Relaxed structures from a DFT study of SiMe3(NHSiMe3) adsorbed on bare monoclinic WO3(001)

They can include metastable forms and reference structures, such as a clean host or a free molecule. Learned potentials proposed many of the starting structures, and made any amorphous part.

A slab (C6H19NO96Si2W32), relaxed in r2SCAN+rVV10 with the first 64 atoms held:
156
Lattice="10.4162 0 0 -0.0416 10.4161 0 0 0 40" pbc="T T F"
O 4.424 1.112 5
O 9.318 1.441 5.007
O 9.612 6.32 5
O 4.089 6.649 5.007
W 4.149 1.048 6.661
W 9.277 1.123 6.662
O 8.126 4.812 6.746
O 2.88 4.854 6.699
W 4.048 6.331 6.662
W 9.336 6.256 6.661
O 2.897 10.02 6.746
O 8.067 10.062 6.699
O 2.665 2.281 6.782
O 5.561 5.127 6.781
O 7.852 7.489 6.782
O 0.332 10.335 6.781
O 7.856 2.3 7.171
O 0.109 2.528 7.24
O 5.28 2.561 7.194
O 0.368 5.108 7.168
O 2.628 7.508 7.171
O 5.297 7.737 7.24
O 0.051 7.769 7.194
O 5.555 10.316 7.168
W 1.564 3.659 7.407
W 6.673 3.763 7.408
W 6.751 8.867 7.407
W 1.444 8.971 7.408
O 9.296 0.739 8.964
O 3.805 1.02 8.976
O 4.067 5.947 8.964
O 8.992 6.228 8.976
O 1.916 3.687 9.095
O 6.723 4.072 9.104
O 7.103 8.895 9.095
O 1.494 9.28 9.104
W 4.215 0.994 10.665
W 9.344 1.102 10.664
O 0.459 2.131 10.727
O 5.624 2.179 10.667
O 8.207 2.538 10.728
O 0.05 4.708 10.725
W 9.402 6.202 10.665
W 4.115 6.31 10.664
O 5.646 7.339 10.727
O 0.395 7.387 10.667
O 2.978 7.746 10.728
O 5.237 9.916 10.725
O 3.039 2.491 11.233
O 5.211 4.751 11.222
O 2.626 5.152 11.223
O 8.226 7.699 11.233
O -0.018 9.959 11.222
O 7.813 10.36 11.223
W 1.601 3.622 11.293
W 6.707 3.693 11.293
O 7.883 5.107 11.284
W 6.788 8.83 11.293
W 1.478 8.902 11.293
O 2.654 10.315 11.284
O 4.554 1.029 12.857
O 9.432 1.367 12.868
O 9.741 6.237 12.857
O 4.203 6.575 12.868
O 6.741 3.258 12.978
O 1.203 3.59 12.988
O 1.507 8.467 12.977
O 6.394 8.799 12.988
W 4.151 0.99 14.549
O 3.071 4.714 14.549
W 4.234 6.131 14.55
W 9.463 0.927 14.555
O 2.718 2.128 14.61
O 8.325 4.679 14.633
O 5.745 5.09 14.626
W 9.345 6.202 14.555
O 7.912 7.342 14.623
O 3.094 9.878 14.612
O 8.256 9.931 14.569
O 0.513 10.301 14.641
O 7.965 2.09 15.109
O 5.29 2.497 15.114
O 0.496 5.133 15.11
O 2.735 7.289 15.104
O 0.067 7.708 15.119
O 5.675 10.341 15.107
O 0.13 2.453 15.181
W 6.817 3.516 15.178
W 1.541 3.625 15.171
O 5.313 7.658 15.17
W 1.596 8.724 15.182
W 6.723 8.832 15.176
O 3.845 0.923 16.738
O 4.219 5.771 16.73
O 9.444 0.58 16.76
O 9.073 6.153 16.766
O 1.968 3.607 16.86
O 6.86 3.869 16.882
O 7.11 8.81 16.869
O 1.669 9.075 16.884
W 4.188 0.959 18.429
W 4.278 6.056 18.431
W 9.513 0.853 18.465
W 9.39 6.176 18.464
O 0.518 2.042 18.613
O 5.668 2.059 18.602
O 0.145 4.682 18.643
O 0.454 7.275 18.627
O 8.336 2.349 18.68
O 5.674 7.246 18.669
O 3.116 7.55 18.709
O 5.309 9.904 18.7
O 3.125 2.367 19.043
O 5.35 4.673 19.043
O 8.286 7.582 19.011
O 0.14 9.866 19.019
O 7.964 10.239 19.042
W 1.61 3.573 19.135
O 2.793 5.046 19.08
O 8.017 4.99 19.09
O 2.804 10.216 19.143
W 6.902 3.486 19.151
W 1.682 8.699 19.182
W 6.792 8.784 19.17
O 6.85 3.203 20.824
O 1.336 3.502 20.806
O 6.574 8.715 20.846
H 10.229 1.627 20.889
H 10.223 5.603 20.858
O 1.623 8.427 20.85
H 8.476 1.246 21.122
H 8.556 6.183 21.241
C 9.486 1.131 21.521
H 9.722 0.068 21.607
C 9.599 6.167 21.561
H 9.969 7.191 21.635
H 8.121 3.695 22.619
N 9.069 3.656 22.987
H 1.713 4.713 23.061
Si 9.545 2.009 23.195
H 1.592 2.321 23.233
Si 9.709 5.246 23.207
C 1.066 5.23 23.77
H 1.415 6.263 23.85
H 7.303 1.218 23.888
C 0.851 1.856 23.884
H 1.103 0.796 23.974
H 7.615 6.241 24.094
C 8.316 1.128 24.29
H 8.543 0.062 24.371
C 8.658 6.205 24.418
H 9.007 7.236 24.518
H 1.188 4.764 24.749
H 0.94 2.301 24.877
H 8.31 1.551 25.297
H 8.68 5.744 25.409

A slab (C6H19NO96Si2W32), relaxed in r2SCAN+rVV10 with the first 64 atoms held:
156
Lattice="10.4162 0 0 -0.0416 10.4161 0 0 0 40" pbc="T T F"
O 4.424 1.112 5
O 9.318 1.441 5.007
O 9.612 6.32 5
O 4.089 6.649 5.007
W 4.149 1.048 6.661
W 9.277 1.123 6.662
O 8.126 4.812 6.746
O 2.88 4.854 6.699
W 4.048 6.331 6.662
W 9.336 6.256 6.661
O 2.897 10.02 6.746
O 8.067 10.062 6.699
O 2.665 2.281 6.782
O 5.561 5.127 6.781
O 7.852 7.489 6.782
O 0.332 10.335 6.781
O 7.856 2.3 7.171
O 0.109 2.528 7.24
O 5.28 2.561 7.194
O 0.368 5.108 7.168
O 2.628 7.508 7.171
O 5.297 7.737 7.24
O 0.051 7.769 7.194
O 5.555 10.316 7.168
W 1.564 3.659 7.407
W 6.673 3.763 7.408
W 6.751 8.867 7.407
W 1.444 8.971 7.408
O 9.296 0.739 8.964
O 3.805 1.02 8.976
O 4.067 5.947 8.964
O 8.992 6.228 8.976
O 1.916 3.687 9.095
O 6.723 4.072 9.104
O 7.103 8.895 9.095
O 1.494 9.28 9.104
W 4.215 0.994 10.665
W 9.344 1.102 10.664
O 0.459 2.131 10.727
O 5.624 2.179 10.667
O 8.207 2.538 10.728
O 0.05 4.708 10.725
W 9.402 6.202 10.665
W 4.115 6.31 10.664
O 5.646 7.339 10.727
O 0.395 7.387 10.667
O 2.978 7.746 10.728
O 5.237 9.916 10.725
O 3.039 2.491 11.233
O 5.211 4.751 11.222
O 2.626 5.152 11.223
O 8.226 7.699 11.233
O -0.018 9.959 11.222
O 7.813 10.36 11.223
W 1.601 3.622 11.293
W 6.707 3.693 11.293
O 7.883 5.107 11.284
W 6.788 8.83 11.293
W 1.478 8.902 11.293
O 2.654 10.315 11.284
O 4.554 1.029 12.857
O 9.432 1.367 12.868
O 9.741 6.237 12.857
O 4.203 6.575 12.868
O 6.739 3.257 12.977
O 1.207 3.592 12.989
O 1.51 8.462 12.977
O 6.394 8.796 12.988
W 9.464 0.921 14.549
W 4.155 0.99 14.55
O 2.72 2.131 14.613
O 3.071 4.722 14.572
O 8.326 4.673 14.622
O 5.745 5.091 14.634
W 4.238 6.135 14.555
W 9.344 6.197 14.555
O 7.913 7.338 14.631
O 3.097 9.881 14.611
O 8.258 9.921 14.556
O 0.516 10.297 14.619
O 7.963 2.079 15.1
O 5.291 2.499 15.116
O 0.493 5.129 15.112
O 2.74 7.298 15.116
O 0.069 7.704 15.123
O 5.681 10.343 15.104
O 0.127 2.447 15.175
W 6.822 3.511 15.176
W 1.539 3.62 15.175
O 5.318 7.662 15.173
W 1.593 8.726 15.175
W 6.728 8.835 15.18
O 9.445 0.551 16.73
O 3.861 0.923 16.74
O 4.237 5.797 16.755
O 9.06 6.133 16.768
O 1.943 3.586 16.868
O 6.89 3.853 16.879
O 7.119 8.828 16.874
O 1.65 9.111 16.873
W 9.508 0.843 18.43
W 4.198 0.966 18.432
W 4.288 6.058 18.463
W 9.389 6.178 18.464
O 0.503 2.029 18.646
O 5.686 2.044 18.613
O 0.452 7.29 18.563
O 3.107 7.567 18.633
O 8.355 2.335 18.708
O 0.138 4.683 18.673
O 5.69 7.25 18.677
O 5.318 9.901 18.715
O 3.128 2.367 19.037
O 5.361 4.639 18.993
O 2.776 5.033 19.041
O 8.293 7.585 19.018
W 1.603 3.571 19.148
O 8.018 4.993 19.099
W 1.689 8.702 19.134
O 0.132 9.885 19.051
O 2.811 10.218 19.137
O 7.985 10.251 19.09
W 6.911 3.487 19.167
W 6.795 8.786 19.183
O 6.848 3.228 20.837
O 1.366 3.495 20.826
H 10.307 6.721 20.842
O 1.647 8.375 20.796
H 3.728 6.906 20.859
O 6.571 8.704 20.858
H 9.725 5.045 21.172
H 4.269 5.212 21.188
C 9.719 6.083 21.511
C 4.29 6.247 21.532
H 8.69 6.442 21.565
H 5.325 6.587 21.597
H 1.848 4.732 22.654
N 1.813 5.684 23.009
H 2.857 8.747 23.093
Si 0.166 6.172 23.192
Si 3.403 6.329 23.199
H 0.468 8.637 23.18
C 0.01 7.907 23.848
C 3.389 8.094 23.786
H 9.786 3.946 23.934
H 9.365 8.155 23.937
H 4.421 8.449 23.854
H 4.421 4.222 24.027
C 9.682 4.97 24.303
H 8.614 5.194 24.352
C 4.394 5.26 24.369
H 5.428 5.606 24.446
H 0.459 8.018 24.836
H 2.938 8.199 24.774
H 10.08 4.997 25.32
H 3.96 5.267 25.371

A slab (C6H19NO96Si2W32), relaxed in r2SCAN+rVV10 with the first 64 atoms held:
156
Lattice="10.4162 0 0 -0.0416 10.4161 0 0 0 40" pbc="T T F"
O 4.424 1.112 5
O 9.318 1.441 5.007
O 9.612 6.32 5
O 4.089 6.649 5.007
W 4.149 1.048 6.661
W 9.277 1.123 6.662
O 8.126 4.812 6.746
O 2.88 4.854 6.699
W 4.048 6.331 6.662
W 9.336 6.256 6.661
O 2.897 10.02 6.746
O 8.067 10.062 6.699
O 2.665 2.281 6.782
O 5.561 5.127 6.781
O 7.852 7.489 6.782
O 0.332 10.335 6.781
O 7.856 2.3 7.171
O 0.109 2.528 7.24
O 5.28 2.561 7.194
O 0.368 5.108 7.168
O 2.628 7.508 7.171
O 5.297 7.737 7.24
O 0.051 7.769 7.194
O 5.555 10.316 7.168
W 1.564 3.659 7.407
W 6.673 3.763 7.408
W 6.751 8.867 7.407
W 1.444 8.971 7.408
O 9.296 0.739 8.964
O 3.805 1.02 8.976
O 4.067 5.947 8.964
O 8.992 6.228 8.976
O 1.916 3.687 9.095
O 6.723 4.072 9.104
O 7.103 8.895 9.095
O 1.494 9.28 9.104
W 4.215 0.994 10.665
W 9.344 1.102 10.664
O 0.459 2.131 10.727
O 5.624 2.179 10.667
O 8.207 2.538 10.728
O 0.05 4.708 10.725
W 9.402 6.202 10.665
W 4.115 6.31 10.664
O 5.646 7.339 10.727
O 0.395 7.387 10.667
O 2.978 7.746 10.728
O 5.237 9.916 10.725
O 3.039 2.491 11.233
O 5.211 4.751 11.222
O 2.626 5.152 11.223
O 8.226 7.699 11.233
O -0.018 9.959 11.222
O 7.813 10.36 11.223
W 1.601 3.622 11.293
W 6.707 3.693 11.293
O 7.883 5.107 11.284
W 6.788 8.83 11.293
W 1.478 8.902 11.293
O 2.654 10.315 11.284
O 4.554 1.029 12.857
O 9.432 1.367 12.868
O 9.741 6.237 12.857
O 4.203 6.575 12.868
O 6.737 3.256 12.978
O 1.21 3.589 12.99
O 1.512 8.464 12.977
O 6.393 8.797 12.988
W 9.466 0.921 14.55
W 4.161 0.989 14.556
O 2.729 2.133 14.634
O 3.071 4.723 14.575
O 8.325 4.671 14.61
O 5.744 5.092 14.636
W 4.238 6.137 14.555
W 9.341 6.198 14.55
O 7.907 7.337 14.62
O 3.099 9.885 14.627
O 8.262 9.921 14.556
O 0.52 10.299 14.621
O 7.967 2.08 15.107
O 5.299 2.499 15.125
O 0.489 5.131 15.105
O 2.738 7.297 15.109
O 0.063 7.705 15.113
O 5.688 10.343 15.103
O 0.129 2.449 15.171
W 6.827 3.514 15.177
W 1.538 3.623 15.177
O 5.318 7.663 15.177
W 1.59 8.724 15.178
W 6.732 8.833 15.181
O 9.46 0.547 16.732
O 9.042 6.138 16.744
O 3.896 0.914 16.766
O 4.228 5.803 16.757
O 1.918 3.605 16.873
O 6.906 3.879 16.876
O 7.136 8.822 16.872
O 1.634 9.076 16.88
W 9.511 0.841 18.431
W 9.376 6.178 18.436
W 4.205 0.97 18.464
W 4.289 6.069 18.463
O 5.694 2.068 18.584
O 0.446 7.264 18.621
O 0.495 2.031 18.674
O 8.355 2.341 18.669
O 0.127 4.696 18.706
O 5.705 7.255 18.654
O 3.111 7.554 18.682
O 5.331 9.899 18.715
O 3.107 2.379 18.993
O 5.378 4.655 19.003
O 2.787 5.027 19.042
O 8.312 7.577 19.047
O 8.043 5.005 19.145
O 0.126 9.876 19.055
O 2.789 10.203 19.09
O 7.987 10.254 19.095
W 6.918 3.489 19.15
W 1.602 3.578 19.157
W 1.68 8.698 19.17
W 6.794 8.788 19.184
O 6.867 3.184 20.814
O 1.399 3.504 20.841
O 1.65 8.416 20.837
H 5.169 1.433 20.92
H 5.05 6.077 20.887
O 6.559 8.706 20.856
H 3.407 1.067 21.137
H 3.262 6.205 21.165
C 4.403 1.015 21.584
C 4.257 6.375 21.583
H 4.37 7.44 21.791
H 4.599 10.385 21.787
H 3.064 3.725 22.23
N 3.972 3.699 22.69
H 6.918 4.859 22.807
Si 4.369 2.078 23.144
Si 4.497 5.293 23.11
H 6.82 2.399 23.386
C 6.301 5.339 23.569
H 2.056 1.426 23.746
H 6.617 6.383 23.651
C 6.019 1.985 24
H 6.257 0.937 24.201
C 3.031 1.359 24.235
H 2.407 6.053 24.209
H 3.216 0.305 24.46
H 6.51 4.856 24.525
C 3.463 6.023 24.485
H 3.774 7.044 24.721
H 6.013 2.508 24.958
H 2.962 1.899 25.182
H 3.549 5.427 25.397

A slab (C6H19NO96Si2W32), relaxed in r2SCAN+rVV10 with the first 64 atoms held:
156
Lattice="10.4162 0 0 -0.0416 10.4161 0 0 0 40" pbc="T T F"
O 4.424 1.112 5
O 9.318 1.441 5.007
O 9.612 6.32 5
O 4.089 6.649 5.007
W 4.149 1.048 6.661
W 9.277 1.123 6.662
O 8.126 4.812 6.746
O 2.88 4.854 6.699
W 4.048 6.331 6.662
W 9.336 6.256 6.661
O 2.897 10.02 6.746
O 8.067 10.062 6.699
O 2.665 2.281 6.782
O 5.561 5.127 6.781
O 7.852 7.489 6.782
O 0.332 10.335 6.781
O 7.856 2.3 7.171
O 0.109 2.528 7.24
O 5.28 2.561 7.194
O 0.368 5.108 7.168
O 2.628 7.508 7.171
O 5.297 7.737 7.24
O 0.051 7.769 7.194
O 5.555 10.316 7.168
W 1.564 3.659 7.407
W 6.673 3.763 7.408
W 6.751 8.867 7.407
W 1.444 8.971 7.408
O 9.296 0.739 8.964
O 3.805 1.02 8.976
O 4.067 5.947 8.964
O 8.992 6.228 8.976
O 1.916 3.687 9.095
O 6.723 4.072 9.104
O 7.103 8.895 9.095
O 1.494 9.28 9.104
W 4.215 0.994 10.665
W 9.344 1.102 10.664
O 0.459 2.131 10.727
O 5.624 2.179 10.667
O 8.207 2.538 10.728
O 0.05 4.708 10.725
W 9.402 6.202 10.665
W 4.115 6.31 10.664
O 5.646 7.339 10.727
O 0.395 7.387 10.667
O 2.978 7.746 10.728
O 5.237 9.916 10.725
O 3.039 2.491 11.233
O 5.211 4.751 11.222
O 2.626 5.152 11.223
O 8.226 7.699 11.233
O -0.018 9.959 11.222
O 7.813 10.36 11.223
W 1.601 3.622 11.293
W 6.707 3.693 11.293
O 7.883 5.107 11.284
W 6.788 8.83 11.293
W 1.478 8.902 11.293
O 2.654 10.315 11.284
O 4.554 1.029 12.857
O 9.432 1.367 12.868
O 9.741 6.237 12.857
O 4.203 6.575 12.868
O 6.738 3.259 12.979
O 1.205 3.591 12.988
O 1.509 8.466 12.977
O 6.393 8.796 12.989
W 9.464 0.923 14.55
W 4.153 0.992 14.55
O 2.718 2.132 14.609
O 3.072 4.72 14.568
O 8.325 4.674 14.626
O 5.742 5.093 14.645
W 4.233 6.136 14.555
W 9.346 6.198 14.555
O 7.913 7.337 14.632
O 3.095 9.883 14.619
O 8.258 9.923 14.552
O 0.517 10.299 14.629
O 7.962 2.079 15.1
O 5.29 2.499 15.116
O 0.496 5.131 15.107
O 2.737 7.298 15.106
O 0.068 7.707 15.12
O 5.677 10.344 15.104
O 0.125 2.45 15.175
W 6.821 3.513 15.176
W 1.539 3.62 15.177
O 5.319 7.662 15.177
W 1.592 8.727 15.185
W 6.726 8.836 15.173
O 9.454 0.553 16.734
O 3.843 0.936 16.742
O 4.204 5.806 16.757
O 9.085 6.133 16.765
O 1.942 3.587 16.868
O 6.889 3.847 16.881
O 7.127 8.839 16.865
O 1.653 9.085 16.886
W 9.516 0.84 18.435
W 4.185 0.961 18.433
W 4.284 6.061 18.463
W 9.393 6.167 18.464
O 5.675 2.047 18.617
O 0.452 7.279 18.625
O 5.692 7.255 18.632
O 0.5 2.03 18.666
O 8.353 2.338 18.701
O 0.135 4.679 18.679
O 3.111 7.558 18.709
O 5.315 9.904 18.68
O 5.365 4.645 18.984
O 8.29 7.593 18.986
O 3.122 2.363 19.054
O 2.781 5.03 19.052
O 8.011 4.997 19.09
W 6.796 8.788 19.148
O 0.131 9.879 19.058
O 2.808 10.212 19.145
O 7.982 10.259 19.086
W 6.909 3.481 19.151
W 1.607 3.572 19.171
W 1.684 8.692 19.188
O 6.85 3.228 20.829
O 1.363 3.516 20.843
O 6.551 8.702 20.821
H 9.342 6.849 20.89
H 4.814 6.942 20.912
O 1.633 8.409 20.854
H 9.54 5.065 21.151
H 4.369 5.205 21.162
C 9.686 6.062 21.572
C 4.356 6.211 21.588
H 0.334 6.21 21.761
H 3.32 6.499 21.776
H 7.037 4.84 22.27
N 7.023 5.752 22.725
H 8.201 8.688 22.886
Si 8.628 6.26 23.123
Si 5.404 6.182 23.159
H 5.754 8.634 23.365
C 8.685 8.051 23.628
H 9.73 8.362 23.709
H 4.702 3.891 23.796
C 5.326 7.847 23.987
H 9.392 4.133 24.141
H 4.279 8.099 24.174
C 4.653 4.877 24.266
C 9.382 5.181 24.449
H 3.602 5.088 24.479
H 8.212 8.236 24.593
H -0.003 5.473 24.664
H 5.84 7.851 24.95
H 5.184 4.815 25.219
H 8.812 5.246 25.38

A slab (C6H19NO96Si2W32), relaxed in r2SCAN+rVV10 with the first 64 atoms held:
156
Lattice="10.4162 0 0 -0.0416 10.4161 0 0 0 40" pbc="T T F"
O 4.424 1.112 5
O 9.318 1.441 5.007
O 9.612 6.32 5
O 4.089 6.649 5.007
W 4.149 1.048 6.661
W 9.277 1.123 6.662
O 8.126 4.812 6.746
O 2.88 4.854 6.699
W 4.048 6.331 6.662
W 9.336 6.256 6.661
O 2.897 10.02 6.746
O 8.067 10.062 6.699
O 2.665 2.281 6.782
O 5.561 5.127 6.781
O 7.852 7.489 6.782
O 0.332 10.335 6.781
O 7.856 2.3 7.171
O 0.109 2.528 7.24
O 5.28 2.561 7.194
O 0.368 5.108 7.168
O 2.628 7.508 7.171
O 5.297 7.737 7.24
O 0.051 7.769 7.194
O 5.555 10.316 7.168
W 1.564 3.659 7.407
W 6.673 3.763 7.408
W 6.751 8.867 7.407
W 1.444 8.971 7.408
O 9.296 0.739 8.964
O 3.805 1.02 8.976
O 4.067 5.947 8.964
O 8.992 6.228 8.976
O 1.916 3.687 9.095
O 6.723 4.072 9.104
O 7.103 8.895 9.095
O 1.494 9.28 9.104
W 4.215 0.994 10.665
W 9.344 1.102 10.664
O 0.459 2.131 10.727
O 5.624 2.179 10.667
O 8.207 2.538 10.728
O 0.05 4.708 10.725
W 9.402 6.202 10.665
W 4.115 6.31 10.664
O 5.646 7.339 10.727
O 0.395 7.387 10.667
O 2.978 7.746 10.728
O 5.237 9.916 10.725
O 3.039 2.491 11.233
O 5.211 4.751 11.222
O 2.626 5.152 11.223
O 8.226 7.699 11.233
O -0.018 9.959 11.222
O 7.813 10.36 11.223
W 1.601 3.622 11.293
W 6.707 3.693 11.293
O 7.883 5.107 11.284
W 6.788 8.83 11.293
W 1.478 8.902 11.293
O 2.654 10.315 11.284
O 4.554 1.029 12.857
O 9.432 1.367 12.868
O 9.741 6.237 12.857
O 4.203 6.575 12.868
O 6.749 3.27 12.979
O 1.21 3.592 13.014
O 1.513 8.479 12.979
O 6.383 8.8 12.986
W 9.43 0.941 14.557
W 4.214 1.008 14.564
O 2.717 2.134 14.637
O 3.061 4.715 14.589
W 4.232 6.185 14.564
W 9.363 6.249 14.556
O 7.887 7.334 14.595
O 8.24 9.923 14.551
O 8.322 4.697 14.669
O 5.719 5.089 14.651
O 3.085 9.903 14.654
O 0.484 10.296 14.662
W 1.551 3.618 15.043
O 7.963 2.093 15.106
O 5.306 2.498 15.084
O 0.495 5.107 15.093
O 2.724 7.298 15.095
O 0.07 7.706 15.092
O 5.671 10.325 15.12
O 0.139 2.461 15.159
W 6.84 3.57 15.19
O 5.31 7.657 15.185
W 1.612 8.776 15.19
W 6.754 8.823 15.18
O 9.428 0.587 16.745
O 3.873 0.976 16.737
O 9.073 6.197 16.741
O 4.189 5.78 16.754
O 1.921 3.606 16.896
O 6.843 3.864 16.902
O 7.174 8.792 16.863
O 1.649 9.064 16.904
W 4.195 0.946 18.432
W 9.431 0.883 18.446
W 4.243 6.124 18.446
W 9.332 6.21 18.446
O 5.411 7.553 18.584
O 5.604 10.215 18.592
O 8.038 2.123 18.729
O 0.182 2.381 18.656
W 1.641 3.583 18.737
O 0.415 5.013 18.712
O 5.36 2.37 18.782
O 2.834 7.323 18.781
O 0.164 7.579 18.757
O 2.773 2.133 19.016
O 3.029 4.767 19.126
O 8.282 4.785 19.066
O 5.594 5.013 19.12
O 8.017 7.346 19.109
O 3.078 9.993 19.117
O 8.231 10.011 19.146
O 0.392 10.233 19.077
W 6.83 3.535 19.225
W 1.614 8.746 19.224
W 6.761 8.794 19.187
H 9.653 3.76 20.609
O 6.412 8.815 20.841
O 6.865 3.329 20.907
O 1.286 3.496 20.894
O 1.602 8.571 20.913
H 4.191 2.8 21.137
H 3.787 1.062 21.232
C 0.008 4.065 21.309
H 0.109 5.15 21.33
H 1.196 0.314 21.532
H 9.081 9.424 21.552
C 3.697 2.032 21.73
Si 1.928 2.416 22.126
N 0.93 1.044 22.188
H 10.165 3.703 22.299
H 8.264 1.965 22.517
H 10.161 8.511 22.606
C 9.404 9.296 22.588
H 4.242 1.946 22.674
H 8.535 8.956 23.156
Si 10.111 0.467 23.296
C 8.724 1.706 23.474
H 2.224 4.423 23.527
C 1.854 3.409 23.697
H 9.028 2.635 23.965
H 7.941 1.266 24.099
H 0.866 3.482 24.15
H 2.514 2.94 24.43
H 1.218 9.849 24.915
C 0.442 0.155 24.982
H 0.84 1.069 25.43
H 10.069 10.168 25.67

A slab (C6H19NO96Si2W32), relaxed in r2SCAN+rVV10 with the first 64 atoms held:
156
Lattice="10.4162 0 0 -0.0416 10.4161 0 0 0 40" pbc="T T F"
O 4.424 1.112 5
O 9.318 1.441 5.007
O 9.612 6.32 5
O 4.089 6.649 5.007
W 4.149 1.048 6.661
W 9.277 1.123 6.662
O 8.126 4.812 6.746
O 2.88 4.854 6.699
W 4.048 6.331 6.662
W 9.336 6.256 6.661
O 2.897 10.02 6.746
O 8.067 10.062 6.699
O 2.665 2.281 6.782
O 5.561 5.127 6.781
O 7.852 7.489 6.782
O 0.332 10.335 6.781
O 7.856 2.3 7.171
O 0.109 2.528 7.24
O 5.28 2.561 7.194
O 0.368 5.108 7.168
O 2.628 7.508 7.171
O 5.297 7.737 7.24
O 0.051 7.769 7.194
O 5.555 10.316 7.168
W 1.564 3.659 7.407
W 6.673 3.763 7.408
W 6.751 8.867 7.407
W 1.444 8.971 7.408
O 9.296 0.739 8.964
O 3.805 1.02 8.976
O 4.067 5.947 8.964
O 8.992 6.228 8.976
O 1.916 3.687 9.095
O 6.723 4.072 9.104
O 7.103 8.895 9.095
O 1.494 9.28 9.104
W 4.215 0.994 10.665
W 9.344 1.102 10.664
O 0.459 2.131 10.727
O 5.624 2.179 10.667
O 8.207 2.538 10.728
O 0.05 4.708 10.725
W 9.402 6.202 10.665
W 4.115 6.31 10.664
O 5.646 7.339 10.727
O 0.395 7.387 10.667
O 2.978 7.746 10.728
O 5.237 9.916 10.725
O 3.039 2.491 11.233
O 5.211 4.751 11.222
O 2.626 5.152 11.223
O 8.226 7.699 11.233
O -0.018 9.959 11.222
O 7.813 10.36 11.223
W 1.601 3.622 11.293
W 6.707 3.693 11.293
O 7.883 5.107 11.284
W 6.788 8.83 11.293
W 1.478 8.902 11.293
O 2.654 10.315 11.284
O 4.554 1.029 12.857
O 9.432 1.367 12.868
O 9.741 6.237 12.857
O 4.203 6.575 12.868
O 6.76 3.254 13.002
O 1.216 3.589 12.99
O 1.522 8.454 12.975
O 6.4 8.806 12.988
W 9.501 0.932 14.552
W 4.179 0.985 14.559
O 2.732 2.12 14.645
O 3.072 4.723 14.592
O 5.747 5.09 14.616
W 4.234 6.169 14.56
W 9.385 6.239 14.562
O 7.914 7.343 14.617
O 3.109 9.874 14.63
O 8.259 9.938 14.586
O 0.528 10.286 14.585
O 8.319 4.679 14.654
W 6.841 3.532 15.036
O 7.955 2.1 15.116
O 5.315 2.516 15.083
O 0.48 5.117 15.109
O 2.735 7.287 15.131
O 0.074 7.709 15.107
O 5.679 10.338 15.118
O 0.134 2.44 15.159
W 1.569 3.626 15.186
O 5.324 7.661 15.156
W 1.619 8.749 15.176
W 6.761 8.835 15.192
O 9.501 0.54 16.717
O 4.286 5.783 16.735
O 9.031 6.164 16.741
O 3.915 0.976 16.766
O 1.918 3.596 16.887
O 6.824 3.895 16.893
O 7.134 8.789 16.888
O 1.638 9.126 16.868
W 9.476 0.866 18.412
W 4.205 6.123 18.426
W 9.366 6.218 18.436
W 4.162 0.962 18.475
O 8.025 2.146 18.546
O 2.826 7.357 18.6
O 0.167 7.598 18.628
O 0.176 2.34 18.71
W 6.846 3.597 18.725
O 0.368 5.019 18.722
O 5.401 7.54 18.74
O 5.589 10.214 18.701
O 5.407 2.392 18.799
O 2.829 2.154 19.07
O 3.028 4.83 19.089
O 8.275 4.754 19.078
O 5.641 4.996 19.082
O 8.041 7.344 19.139
O 3.055 9.987 19.09
O 8.227 10.05 19.142
O 0.389 10.209 19.08
W 1.564 3.588 19.203
W 1.617 8.739 19.184
W 6.765 8.796 19.235
H 9.123 3.117 20.7
O 7.052 3.232 20.893
O 1.325 3.594 20.883
H 4.159 3.762 20.872
O 1.62 8.441 20.851
O 6.513 8.829 20.912
H 5.373 0.926 21.053
H 8.282 1.572 21.107
C 8.331 2.649 21.278
H 3.766 1.574 21.518
H 4.414 5.378 21.518
C 4.489 4.313 21.748
H 4.094 10.272 21.722
C 4.555 0.864 21.778
H 7.258 6.061 21.984
H 8.509 2.821 22.337
Si 6.198 3.878 22.278
H 3.791 4.104 22.561
C 7.198 5.344 22.808
H 8.217 5.095 23.11
H 7.108 10.035 23.308
Si 5.226 1.17 23.496
N 6.177 2.643 23.455
H 6.715 5.852 23.646
C 6.304 10.195 24.029
H 5.746 9.259 24.104
H 6.855 2.727 24.2
H 3.14 2.156 24.402
H 3.207 0.422 24.72
C 3.803 1.338 24.693
H 6.751 10.395 25.008
H 4.155 1.537 25.708
